Relaxed structures from a DFT study of acetylacetone (enol) adsorbed on W(110), with half a layer of O in threefold hollows (2×1)

They can include metastable forms and reference structures, such as a clean host or a free molecule. Learned potentials proposed many of the starting structures, and made any amorphous part.

A slab (C5H8O10W64), relaxed in r2SCAN+rVV10 with the first 32 atoms held:
87
Lattice="10.9511 0 0 -3.6504 10.3248 0 0 0 29" pbc="T T F"
W 0.913 1.291 5
W 3.65 1.291 5
W 6.388 1.291 5
W 9.126 1.291 5
W 0 3.872 5
W 2.738 3.872 5
W 5.476 3.872 5
W 8.213 3.872 5
W -0.913 6.453 5
W 1.825 6.453 5
W 4.563 6.453 5
W 7.301 6.453 5
W -1.825 9.034 5
W 0.913 9.034 5
W 3.65 9.034 5
W 6.388 9.034 5
W 0 0 7.235
W 2.738 0 7.235
W 5.476 0 7.235
W 8.213 0 7.235
W -0.913 2.581 7.235
W 1.825 2.581 7.235
W 4.563 2.581 7.235
W 7.301 2.581 7.235
W -1.825 5.162 7.235
W 0.913 5.162 7.235
W 3.65 5.162 7.235
W 6.388 5.162 7.235
W -2.738 7.744 7.235
W 0 7.744 7.235
W 2.738 7.744 7.235
W 5.476 7.744 7.235
W 2.713 3.873 9.437
W 1.817 6.465 9.447
W 0.902 9.058 9.44
W 0.893 1.301 9.507
W 3.62 1.296 9.451
W 6.38 1.304 9.491
W 9.106 1.3 9.457
W -0.022 3.894 9.509
W 5.452 3.871 9.484
W 8.186 3.898 9.499
W 4.563 6.438 9.481
W 7.294 6.439 9.495
W -0.912 6.465 9.496
W -1.838 9.043 9.504
W 3.648 9.039 9.487
W 6.378 9.042 9.475
W 4.448 2.677 11.629
W 3.572 5.257 11.639
W 2.668 7.854 11.628
W 8.193 0.005 11.693
W 5.368 0.084 11.652
W 10.823 0.115 11.703
W 1.83 2.556 11.708
W 7.298 2.568 11.721
W 9.946 2.615 11.659
W 0.96 5.144 11.693
W 0.043 7.746 11.673
W 5.461 7.725 11.705
W 8.169 7.765 11.653
W -0.905 10.304 11.705
W 9.059 5.242 11.824
W 6.441 5.164 11.905
O 1.357 0.916 12.884
O 6.786 0.912 12.851
O 5.817 3.388 12.867
O 0.402 3.497 12.851
O 4.893 6.092 12.896
O -0.299 6.164 12.889
O -1.339 8.647 12.854
O 4.085 8.694 12.852
O 6.922 8.515 13.156
O 8.711 5.13 13.926
C 7.24 5.468 14.091
H -1.656 5.764 14.379
C 7.09 8.085 14.459
H 6.964 3.42 14.784
C 7.202 6.795 14.806
C 6.734 4.437 15.088
H -3.019 9.908 15.138
H 5.652 4.524 15.198
H 6.182 9.803 15.302
C 7.112 9.234 15.4
H 7.298 6.683 15.886
H 7.2 4.615 16.064
H 7.224 8.905 16.431

A slab (C5H8O10W64), relaxed in r2SCAN+rVV10 with the first 32 atoms held:
87
Lattice="10.9511 0 0 -3.6504 10.3248 0 0 0 29" pbc="T T F"
W 0.913 1.291 5
W 3.65 1.291 5
W 6.388 1.291 5
W 9.126 1.291 5
W 0 3.872 5
W 2.738 3.872 5
W 5.476 3.872 5
W 8.213 3.872 5
W -0.913 6.453 5
W 1.825 6.453 5
W 4.563 6.453 5
W 7.301 6.453 5
W -1.825 9.034 5
W 0.913 9.034 5
W 3.65 9.034 5
W 6.388 9.034 5
W 0 0 7.235
W 2.738 0 7.235
W 5.476 0 7.235
W 8.213 0 7.235
W -0.913 2.581 7.235
W 1.825 2.581 7.235
W 4.563 2.581 7.235
W 7.301 2.581 7.235
W -1.825 5.162 7.235
W 0.913 5.162 7.235
W 3.65 5.162 7.235
W 6.388 5.162 7.235
W -2.738 7.744 7.235
W 0 7.744 7.235
W 2.738 7.744 7.235
W 5.476 7.744 7.235
W 0.905 1.302 9.492
W 3.636 1.307 9.457
W 6.379 1.299 9.497
W 9.106 1.303 9.451
W -0.01 3.882 9.498
W 2.716 3.879 9.457
W 5.467 3.879 9.496
W 8.197 3.884 9.459
W -0.934 6.474 9.508
W 1.807 6.464 9.453
W 4.551 6.456 9.495
W 7.28 6.47 9.476
W -1.832 9.044 9.508
W 0.897 9.046 9.457
W 3.651 9.037 9.498
W 6.378 9.037 9.478
W 10.859 0.128 11.626
W 3.538 5.246 11.641
W 5.383 0.083 11.656
W 1.841 2.563 11.713
W 7.32 2.556 11.713
W 4.464 2.664 11.662
W 9.942 2.665 11.667
W 0.923 5.139 11.714
W 6.392 5.123 11.704
W 9.02 5.25 11.665
W 0.016 7.722 11.707
W 2.643 7.834 11.653
W -0.895 10.298 11.704
W 4.579 10.311 11.711
W 5.5 7.744 11.759
W 8.118 7.787 11.757
O 1.352 0.903 12.861
O 6.816 0.908 12.861
O 0.421 3.49 12.864
O 5.901 3.477 12.858
O 4.988 6.012 12.891
O -0.481 6.069 12.867
O -1.34 8.668 12.886
O 4.061 8.67 12.871
O 6.831 7.897 13.607
H 4.625 6.574 14.284
H -2.55 9.868 14.715
C 6.808 8.455 14.774
O 4.048 6.911 15.038
H -2.07 8.253 15.169
C -2.858 8.996 15.3
C 4.431 7.996 15.64
C 5.664 8.627 15.572
H 2.58 8.934 15.915
H -2.949 9.271 16.347
H 5.809 9.358 16.357
C 3.376 8.526 16.547
H 2.938 7.717 17.131
H 3.743 9.313 17.199

A slab (C5H8O10W64), relaxed in r2SCAN+rVV10 with the first 32 atoms held:
87
Lattice="10.9511 0 0 -3.6504 10.3248 0 0 0 29" pbc="T T F"
W 0.913 1.291 5
W 3.65 1.291 5
W 6.388 1.291 5
W 9.126 1.291 5
W 0 3.872 5
W 2.738 3.872 5
W 5.476 3.872 5
W 8.213 3.872 5
W -0.913 6.453 5
W 1.825 6.453 5
W 4.563 6.453 5
W 7.301 6.453 5
W -1.825 9.034 5
W 0.913 9.034 5
W 3.65 9.034 5
W 6.388 9.034 5
W 0 0 7.235
W 2.738 0 7.235
W 5.476 0 7.235
W 8.213 0 7.235
W -0.913 2.581 7.235
W 1.825 2.581 7.235
W 4.563 2.581 7.235
W 7.301 2.581 7.235
W -1.825 5.162 7.235
W 0.913 5.162 7.235
W 3.65 5.162 7.235
W 6.388 5.162 7.235
W -2.738 7.744 7.235
W 0 7.744 7.235
W 2.738 7.744 7.235
W 5.476 7.744 7.235
W 0.903 1.298 9.499
W 3.629 1.303 9.45
W 6.383 1.305 9.488
W 9.112 1.307 9.461
W -0.01 3.877 9.493
W 2.722 3.881 9.457
W 5.466 3.882 9.499
W 8.193 3.881 9.461
W -0.923 6.457 9.495
W 1.808 6.469 9.469
W 4.542 6.475 9.507
W 7.283 6.463 9.458
W -1.828 9.04 9.497
W 0.905 9.038 9.471
W 3.646 9.045 9.509
W 6.371 9.046 9.459
W 5.389 0.134 11.608
W 10.86 0.079 11.663
W 1.846 2.551 11.714
W 7.317 2.563 11.717
W 4.469 2.662 11.67
W 9.937 2.666 11.662
W 0.909 5.122 11.69
W 6.398 5.138 11.717
W 9.027 5.247 11.661
W 3.543 5.252 11.654
W 0.009 7.73 11.731
W 5.488 7.723 11.716
W 8.112 7.833 11.656
W -0.895 10.305 11.713
W 4.578 10.293 11.716
W 2.647 7.776 11.761
O 1.336 0.903 12.865
O 6.818 0.898 12.86
O 0.433 3.479 12.859
O 5.892 3.488 12.867
O -0.482 6.035 12.871
O 4.995 6.063 12.873
O -1.41 8.639 12.872
O 4.13 8.665 12.905
O 1.485 8.02 13.611
H 0.846 9.789 14.237
H 1.988 5.443 14.425
C 1.33 7.424 14.759
O 0.112 10.088 14.808
H 3.254 6.551 14.908
C 2.21 6.285 15.098
C -0.328 9.079 15.539
C 0.305 7.854 15.613
H -2.353 9.581 15.601
H 2.08 5.963 16.129
C -1.537 9.426 16.315
H 0.001 7.186 16.408
H 2.254 0.045 16.845
H -1.813 8.637 17.008

A slab (C5H8O10W64), relaxed in r2SCAN+rVV10 with the first 32 atoms held:
87
Lattice="10.9511 0 0 -3.6504 10.3248 0 0 0 29" pbc="T T F"
W 0.913 1.291 5
W 3.65 1.291 5
W 6.388 1.291 5
W 9.126 1.291 5
W 0 3.872 5
W 2.738 3.872 5
W 5.476 3.872 5
W 8.213 3.872 5
W -0.913 6.453 5
W 1.825 6.453 5
W 4.563 6.453 5
W 7.301 6.453 5
W -1.825 9.034 5
W 0.913 9.034 5
W 3.65 9.034 5
W 6.388 9.034 5
W 0 0 7.235
W 2.738 0 7.235
W 5.476 0 7.235
W 8.213 0 7.235
W -0.913 2.581 7.235
W 1.825 2.581 7.235
W 4.563 2.581 7.235
W 7.301 2.581 7.235
W -1.825 5.162 7.235
W 0.913 5.162 7.235
W 3.65 5.162 7.235
W 6.388 5.162 7.235
W -2.738 7.744 7.235
W 0 7.744 7.235
W 2.738 7.744 7.235
W 5.476 7.744 7.235
W 0.902 1.298 9.493
W 3.632 1.297 9.455
W 6.376 1.302 9.498
W 9.105 1.307 9.461
W -0.01 3.879 9.498
W 2.727 3.889 9.473
W 5.454 3.894 9.507
W 8.193 3.883 9.46
W -0.917 6.46 9.495
W 1.823 6.455 9.472
W 4.558 6.465 9.508
W 7.284 6.466 9.458
W -1.835 9.042 9.498
W 0.894 9.045 9.454
W 3.643 9.048 9.493
W 6.373 9.055 9.452
W 4.457 2.651 11.646
W 2.642 7.836 11.634
W 5.378 0.08 11.666
W 10.849 0.084 11.655
W 1.826 2.537 11.695
W 7.303 2.559 11.72
W 9.929 2.661 11.667
W 0.897 5.124 11.697
W 6.393 5.142 11.714
W 9.01 5.248 11.659
W 0.016 7.714 11.707
W 5.494 7.723 11.698
W 8.121 7.826 11.658
W -0.894 10.29 11.714
W 4.575 10.308 11.711
W 3.529 5.212 11.813
O 4.092 8.658 12.849
O 1.333 0.888 12.852
O 6.801 0.904 12.866
O 0.433 3.473 12.862
O 5.881 3.482 12.867
O -0.483 6.057 12.861
O 5.083 6.135 12.9
O -1.399 8.642 12.86
O 2.933 4.935 13.887
H 1.849 7.353 14.311
H 3.013 3.289 14.359
H 3.534 7.415 14.783
C 2.628 5.51 14.991
O 2.838 2.651 15.096
C 2.569 6.986 15.061
H 2.267 7.339 16.044
C 2.412 3.344 16.127
C 2.318 4.719 16.119
H 1.241 1.831 17.009
H 1.997 5.217 17.022
C 2.052 2.504 17.294
H 2.902 1.878 17.571
H 1.744 3.107 18.144

A slab (C5H8O10W64), relaxed in r2SCAN+rVV10 with the first 32 atoms held:
87
Lattice="10.9511 0 0 -3.6504 10.3248 0 0 0 29" pbc="T T F"
W 0.913 1.291 5
W 3.65 1.291 5
W 6.388 1.291 5
W 9.126 1.291 5
W 0 3.872 5
W 2.738 3.872 5
W 5.476 3.872 5
W 8.213 3.872 5
W -0.913 6.453 5
W 1.825 6.453 5
W 4.563 6.453 5
W 7.301 6.453 5
W -1.825 9.034 5
W 0.913 9.034 5
W 3.65 9.034 5
W 6.388 9.034 5
W 0 0 7.235
W 2.738 0 7.235
W 5.476 0 7.235
W 8.213 0 7.235
W -0.913 2.581 7.235
W 1.825 2.581 7.235
W 4.563 2.581 7.235
W 7.301 2.581 7.235
W -1.825 5.162 7.235
W 0.913 5.162 7.235
W 3.65 5.162 7.235
W 6.388 5.162 7.235
W -2.738 7.744 7.235
W 0 7.744 7.235
W 2.738 7.744 7.235
W 5.476 7.744 7.235
W 0.902 1.3 9.498
W 3.632 1.302 9.456
W 6.38 1.302 9.496
W 9.109 1.305 9.46
W -0.01 3.881 9.497
W 2.719 3.882 9.457
W 5.466 3.881 9.498
W 8.195 3.884 9.462
W -0.921 6.462 9.499
W 1.809 6.468 9.466
W 4.549 6.466 9.502
W 7.283 6.463 9.46
W -1.833 9.043 9.497
W 0.9 9.042 9.464
W 3.64 9.042 9.509
W 6.37 9.046 9.461
W 5.377 0.089 11.649
W 10.857 0.083 11.662
W 1.842 2.554 11.713
W 7.315 2.557 11.718
W 4.463 2.665 11.661
W 9.941 2.666 11.663
W 0.921 5.137 11.704
W 6.403 5.135 11.715
W 3.547 5.243 11.652
W 9.024 5.243 11.665
W 0.004 7.718 11.709
W 5.494 7.716 11.712
W 2.628 7.816 11.721
W 8.11 7.827 11.66
W -0.897 10.301 11.708
W 4.581 10.301 11.715
O 6.81 0.908 12.85
O 1.339 0.905 12.858
O 0.431 3.487 12.859
O 5.889 3.485 12.861
O -0.483 6.065 12.862
O 4.989 6.064 12.851
O -1.4 8.647 12.859
O 4.11 8.668 12.86
H 3.563 4.826 14.745
H 0.844 7.276 14.675
H 4.719 0.62 14.821
H 1.777 4.987 14.774
C 1.835 7.675 14.845
H -0.067 9.554 14.766
C 2.713 5.321 15.219
C 2.871 6.797 15.155
C 2.006 9.065 15.182
C 0.814 9.973 15.249
O 4.041 7.248 15.503
H 3.93 8.284 15.512
O 3.126 9.516 15.502
H 2.724 5.022 16.273
H 0.584 10.142 16.305

A slab (C5H8O10W64), relaxed in rev-vdW-DF2 with the first 32 atoms held:
87
Lattice="10.9873 0 0 -3.6624 10.3589 0 0 0 29.0957" pbc="T T F"
W 0.916 1.295 5.017
W 3.662 1.295 5.017
W 6.409 1.295 5.017
W 9.156 1.295 5.017
W 0 3.885 5.017
W 2.747 3.885 5.017
W 5.494 3.885 5.017
W 8.24 3.885 5.017
W -0.916 6.474 5.017
W 1.831 6.474 5.017
W 4.578 6.474 5.017
W 7.325 6.474 5.017
W -1.831 9.064 5.017
W 0.916 9.064 5.017
W 3.662 9.064 5.017
W 6.409 9.064 5.017
W 0 0 7.259
W 2.747 0 7.259
W 5.494 0 7.259
W 8.24 0 7.259
W -0.916 2.59 7.259
W 1.831 2.59 7.259
W 4.578 2.59 7.259
W 7.325 2.59 7.259
W -1.831 5.179 7.259
W 0.916 5.179 7.259
W 3.662 5.179 7.259
W 6.409 5.179 7.259
W -2.747 7.77 7.259
W 0 7.77 7.259
W 2.747 7.77 7.259
W 5.494 7.77 7.259
W 0.894 1.306 9.535
W 3.631 1.302 9.479
W 6.401 1.309 9.521
W 9.135 1.306 9.486
W -0.024 3.907 9.54
W 2.72 3.888 9.465
W 5.469 3.886 9.514
W 8.21 3.913 9.528
W -0.918 6.487 9.524
W 1.821 6.488 9.476
W 4.578 6.459 9.51
W 7.315 6.461 9.525
W -1.845 9.074 9.532
W 0.904 9.089 9.468
W 3.661 9.068 9.516
W 6.399 9.073 9.504
W 8.213 0.008 11.726
W 5.379 0.091 11.689
W 10.853 0.119 11.738
W 1.83 2.567 11.74
W 9.973 2.629 11.697
W 4.457 2.691 11.664
W 0.957 5.163 11.725
W 3.579 5.281 11.675
W 0.038 7.774 11.706
W 5.473 7.755 11.741
W 8.195 7.792 11.692
W 2.669 7.887 11.665
W -0.916 10.34 11.736
W 7.315 2.581 11.753
W 6.455 5.187 11.947
W 9.084 5.268 11.855
O 1.363 0.922 12.926
O 6.809 0.919 12.896
O 5.834 3.405 12.911
O 0.41 3.509 12.896
O 4.904 6.117 12.945
O -0.298 6.186 12.933
O -1.34 8.679 12.899
O 4.094 8.725 12.897
O 6.939 8.539 13.201
O 8.73 5.146 13.968
C 7.256 5.486 14.146
H -1.662 5.789 14.421
C 7.103 8.111 14.514
H 6.979 3.424 14.84
C 7.218 6.815 14.863
C 6.749 4.45 15.145
H -3.063 9.958 15.197
H 5.66 4.537 15.262
H 6.163 9.822 15.371
C 7.11 9.263 15.46
H 7.316 6.701 15.951
H 7.221 4.627 16.128
H 7.233 8.929 16.497

A slab (C5H8O10W64), relaxed in vdW-DF2 with the first 32 atoms held:
87
Lattice="11.2424 0 0 -3.7475 10.5994 0 0 0 29.7714" pbc="T T F"
W 0.937 1.325 5.133
W 3.747 1.325 5.133
W 6.558 1.325 5.133
W 9.369 1.325 5.133
W 0 3.975 5.133
W 2.811 3.975 5.133
W 5.622 3.975 5.133
W 8.431 3.975 5.133
W -0.937 6.625 5.133
W 1.873 6.625 5.133
W 4.684 6.625 5.133
W 7.495 6.625 5.133
W -1.874 9.274 5.133
W 0.937 9.274 5.133
W 3.747 9.274 5.133
W 6.558 9.274 5.133
W 0 0 7.428
W 2.811 0 7.428
W 5.622 0 7.428
W 8.431 0 7.428
W -0.937 2.65 7.428
W 1.873 2.65 7.428
W 4.684 2.65 7.428
W 7.495 2.65 7.428
W -1.874 5.299 7.428
W 0.937 5.299 7.428
W 3.747 5.299 7.428
W 6.558 5.299 7.428
W -2.811 7.95 7.428
W 0 7.95 7.428
W 2.811 7.95 7.428
W 5.622 7.95 7.428
W 3.716 1.331 9.698
W 6.553 1.338 9.744
W 9.345 1.334 9.704
W 2.782 3.975 9.685
W 5.598 3.974 9.736
W 1.864 6.638 9.696
W 4.688 6.607 9.736
W 0.927 9.301 9.688
W 3.751 9.278 9.741
W 6.551 9.281 9.729
W 0.918 1.336 9.76
W -0.024 4 9.764
W 8.4 4.006 9.754
W -0.938 6.642 9.751
W 7.485 6.609 9.752
W -1.882 9.283 9.759
W 4.556 2.752 11.935
W 3.656 5.399 11.944
W 2.727 8.07 11.934
W 5.501 0.087 11.959
W 11.11 0.149 11.993
W 1.898 2.626 12.018
W 7.507 2.625 12.029
W 10.2 2.688 11.97
W 1 5.277 12.001
W 0.06 7.95 11.983
W 5.626 7.92 12.021
W 8.377 7.96 11.98
W -0.912 10.571 12.014
W 4.688 10.592 12.005
W 9.283 5.397 12.132
W 6.629 5.287 12.251
O 1.397 0.931 13.199
O 6.979 0.921 13.171
O 5.969 3.455 13.193
O 0.423 3.581 13.173
O 5.013 6.233 13.224
O -0.29 6.325 13.213
O -1.361 8.878 13.183
O 4.194 8.912 13.173
O 7.104 8.589 13.591
O 8.95 5.229 14.297
C 7.417 5.549 14.525
H -1.703 5.839 14.79
C 7.246 8.155 14.912
H 7.202 3.455 15.153
C 7.364 6.861 15.273
C 6.961 4.455 15.5
H 5.879 4.514 15.64
H -3.207 10.011 15.628
H 6.282 9.863 15.764
C 7.225 9.316 15.869
H 7.433 6.736 16.353
H 7.443 4.603 16.474
H 7.33 8.984 16.901
